Relaxed crystal structures

Co4Ge3As (Pmn21), relaxed in r2SCAN:
{"group": "Pmn2_1", "cell": {"a": 6.535, "b": 5.998, "c": 5.316}, "sites": [["Co", "2a", 0, 0.953, 0], ["Co", "2a", 0, 0.0559, 0.4997], ["Co", "4b", 0.2581, 0.4527, 0.496], ["As", "2a", 0, 0.3293, 0.1991], ["Ge", "2a", 0, 0.6754, 0.6853], ["Ge", "4b", 0.2479, 0.8208, 0.3026]]}
